Relaxed point defects in HfV2Ga4 (I4/mmm)

Each is one defect in a periodic cell, named by the atoms that it adds and removes. Nearby atoms may have rearranged, and its site needn't be the most stable one. Unless it was free, the lattice is the bulk crystal's, which may come from another functional.

One interstitial H atom (Ga8HHf2V4), relaxed in r2SCAN with the lattice free:
15
Lattice="0 0 -5.2026 -6.4216 0 0 0 6.4986 0" pbc="T T T"
V -3.172 0.063 -3.889
V -6.377 3.312 -3.9
Ga -5.111 1.342 -2.604
Ga -1.209 1.338 -2.604
Hf -3.157 3.312 -2.604
Ga -5.111 5.282 -2.604
Ga -1.209 5.286 -2.604
V -3.172 0.063 -1.319
V -6.377 3.312 -1.308
Hf -6.346 0.063 -0.003
H -1.933 0.063 -0.003
Ga -4.429 2.039 -0.003
Ga -1.907 2.09 -0.003
Ga -1.907 4.534 -0.003
Ga -4.429 4.585 -0.003
